Relaxed structures: Mo3InS3

Films of Mo3InS3 with (0001) faces were cut to different thicknesses. Each has the bulk's composition, and bare surfaces. Indices refer to the conventional cell of the ordered crystal (P63/m). The in-plane lattice was held at the bulk's, and all atoms relaxed.

Mo3InS3 (P63/m), relaxed in r2SCAN:
{"group": "P6_3/m", "cell": {"a": 8.716, "c": 4.433}, "sites": [["In", "2c", "1/3", "2/3", 0.25], ["Mo", "6h", 0.0376, 0.1909, 0.25], ["S", "6h", 0.0739, 0.3604, 0.75]]}

Mo3InS3 (P63/m), relaxed in PBEsol:
{"group": "P6_3/m", "cell": {"a": 8.413, "c": 4.421}, "sites": [["In", "2c", "1/3", "2/3", 0.25], ["Mo", "6h", 0.0424, 0.2001, 0.25], ["S", "6h", 0.0811, 0.37, 0.75]]}

The (0001) surface of Mo3InS3 (P63/m), 4.4 Å film, relaxed in r2SCAN:
14
Lattice="8.7162 0 0 -4.3581 7.5485 0 0 0 15.2106" pbc="T T F"
S 0 2.778 6.461
S -1.952 6.159 6.461
S 1.952 6.159 6.461
Mo 1.302 0.752 6.575
Mo 7.414 0.752 6.575
Mo 4.358 6.045 6.575
In 4.358 2.516 7.071
In 0 5.032 8.139
Mo 0 1.503 8.635
Mo -3.056 6.797 8.635
Mo 3.056 6.797 8.635
S 2.406 1.389 8.749
S 6.31 1.389 8.749
S 4.358 4.771 8.749

The (0001) surface of Mo3InS3 (P63/m), 4.4 Å film, relaxed in PBEsol:
14
Lattice="8.4126 0 0 -4.2063 7.2855 0 0 0 15.2106" pbc="T T F"
S 0 2.744 6.471
S -1.83 5.914 6.471
S 1.83 5.913 6.471
Mo 1.309 0.756 6.578
Mo 7.103 0.756 6.578
Mo 4.206 5.773 6.578
In 4.206 2.429 6.938
In 0 4.857 8.272
Mo 0 1.512 8.633
Mo -2.897 6.53 8.633
Mo 2.897 6.529 8.633
S 2.376 1.372 8.739
S 6.036 1.372 8.739
S 4.206 4.542 8.739

The (0001) surface of Mo3InS3 (P63/m), 6.6 Å film, relaxed in r2SCAN:
21
Lattice="8.7162 0 0 -4.3581 7.5485 0 0 0 17.4212" pbc="T T F"
Mo 1.229 0.723 6.537
Mo 7.476 0.703 6.537
S -0.022 2.797 6.464
S 1.947 6.131 6.464
Mo 4.37 6.123 6.537
S -1.925 6.169 6.464
In 4.358 2.516 6.766
S 6.215 1.419 8.711
S 2.479 1.456 8.711
Mo -0.012 1.613 8.711
S 4.38 4.673 8.711
In 0 5.032 8.711
Mo 2.967 6.731 8.711
Mo -2.955 6.753 8.711
In 4.358 2.516 10.656
Mo 1.229 0.723 10.884
Mo 7.476 0.703 10.884
Mo 4.37 6.123 10.884
S -0.022 2.797 10.957
S 1.947 6.131 10.957
S -1.925 6.169 10.957

The (0001) surface of Mo3InS3 (P63/m), 6.6 Å film, relaxed in PBEsol:
21
Lattice="8.4126 0 0 -4.2063 7.2855 0 0 0 17.4212" pbc="T T F"
Mo 1.248 0.72 6.545
Mo 7.165 0.721 6.545
S 0.001 2.766 6.474
Mo 4.206 5.845 6.545
S -1.811 5.901 6.474
S 1.81 5.904 6.474
In 4.206 2.429 6.67
S 2.447 1.412 8.711
S 5.967 1.413 8.711
Mo 0.001 1.62 8.711
S 4.206 4.461 8.711
In 0 4.857 8.711
Mo -2.804 6.475 8.711
Mo 2.803 6.476 8.711
In 4.206 2.429 10.751
Mo 1.248 0.72 10.876
Mo 7.165 0.721 10.876
S 0.001 2.766 10.947
Mo 4.206 5.845 10.876
S -1.811 5.901 10.947
S 1.81 5.904 10.947

The (0001) surface of Mo3InS3 (P63/m), 8.8 Å film, relaxed in r2SCAN:
28
Lattice="8.7162 0 0 -4.3581 7.5485 0 0 0 19.6319" pbc="T T F"
S 0 2.775 6.383
S -1.956 6.161 6.383
S 1.955 6.162 6.383
Mo 1.258 0.726 6.531
Mo 7.458 0.727 6.531
Mo 4.358 6.096 6.531
In 4.358 2.516 6.955
In 0 5.032 8.004
S 2.466 1.424 8.73
S 6.25 1.424 8.73
Mo 0 1.575 8.652
S 4.358 4.7 8.73
Mo -2.994 6.761 8.652
Mo 2.994 6.761 8.652
S 0 2.848 10.902
S -1.892 6.125 10.902
S 1.892 6.124 10.902
Mo 1.364 0.787 10.98
Mo 7.352 0.787 10.98
Mo 4.358 5.974 10.98
In 4.358 2.516 11.628
In 0 5.032 12.677
Mo 0 1.453 13.101
Mo -3.1 6.822 13.101
Mo 3.1 6.822 13.101
S 2.403 1.387 13.249
S 6.314 1.388 13.249
S 4.358 4.774 13.249

The (0001) surface of Mo3InS3 (P63/m), 8.8 Å film, relaxed in PBEsol:
28
Lattice="8.4126 0 0 -4.2063 7.2855 0 0 0 19.6319" pbc="T T F"
S -0.001 2.741 6.411
S -1.833 5.916 6.411
S 1.833 5.915 6.411
Mo 1.27 0.733 6.543
Mo 7.143 0.733 6.543
Mo 4.207 5.819 6.543
In 4.206 2.429 6.806
In 0 4.857 8.215
S 2.427 1.402 8.712
S 5.985 1.401 8.712
Mo 0 1.597 8.656
S 4.207 4.483 8.712
Mo -2.823 6.487 8.656
Mo 2.824 6.487 8.656
S -0.001 2.802 10.92
S -1.779 5.885 10.92
S 1.78 5.884 10.92
Mo 1.383 0.799 10.976
Mo 7.03 0.798 10.976
Mo 4.207 5.689 10.976
In 4.206 2.429 11.417
In 0 4.857 12.826
Mo 0 1.466 13.089
Mo -2.936 6.553 13.089
Mo 2.937 6.552 13.089
S 2.373 1.371 13.221
S 6.039 1.37 13.221
S 4.207 4.545 13.221

The (0001) surface of Mo3InS3 (P63/m), 11.1 Å film, relaxed in r2SCAN:
35
Lattice="8.7162 0 0 -4.3581 7.5485 0 0 0 21.8425" pbc="T T F"
Mo 7.344 0.392 6.529
Mo 1.025 0.993 6.529
S -0.662 2.73 6.46
S 2.325 5.61 6.46
Mo 4.705 6.164 6.529
S -1.663 6.757 6.46
In 4.358 2.516 6.877
In 0 5.032 8.257
S 5.97 0.832 8.719
Mo -0.369 1.522 8.681
S 2.094 1.962 8.719
S 5.011 4.754 8.719
Mo 3.225 6.468 8.681
Mo -2.856 7.107 8.681
Mo 7.254 0.427 10.921
Mo 1.101 1.053 10.921
In 4.358 2.516 10.921
S -0.681 2.786 10.921
S 2.286 5.565 10.921
Mo 4.719 6.069 10.921
S -1.604 6.745 10.921
S 5.97 0.832 13.123
S 2.094 1.962 13.123
S 5.011 4.754 13.123
Mo -0.369 1.522 13.162
Mo 3.225 6.468 13.162
Mo -2.856 7.107 13.162
In 0 5.032 13.585
In 4.358 2.516 14.965
Mo 7.344 0.392 15.314
Mo 1.025 0.993 15.314
Mo 4.705 6.164 15.314
S -0.662 2.73 15.382
S 2.325 5.61 15.382
S -1.663 6.757 15.382

The (0001) surface of Mo3InS3 (P63/m), 11.1 Å film, relaxed in PBEsol:
35
Lattice="8.4126 0 0 -4.2063 7.2855 0 0 0 21.8425" pbc="T T F"
Mo 7.032 0.391 6.54
Mo 1.029 1 6.54
S -0.663 2.698 6.478
S 2.201 5.362 6.478
Mo 4.558 5.894 6.54
S -1.538 6.511 6.478
In 4.206 2.429 6.763
In 0 4.857 8.396
S 5.711 0.817 8.721
Mo -0.369 1.531 8.687
S 2.058 1.931 8.721
S 4.85 4.538 8.721
Mo 3.065 6.201 8.687
Mo -2.696 6.839 8.687
Mo 6.934 0.437 10.921
Mo 1.117 1.062 10.921
In 4.206 2.429 10.921
S -0.662 2.755 10.921
S 2.151 5.335 10.921
Mo 4.567 5.787 10.921
S -1.489 6.481 10.921
S 5.711 0.817 13.122
S 2.058 1.931 13.122
S 4.85 4.538 13.122
Mo -0.369 1.531 13.155
Mo 3.065 6.201 13.155
Mo -2.696 6.839 13.155
In 0 4.857 13.446
In 4.206 2.429 15.08
Mo 7.032 0.391 15.303
Mo 1.029 1 15.303
Mo 4.558 5.894 15.303
S -0.663 2.698 15.364
S 2.201 5.362 15.364
S -1.538 6.511 15.364
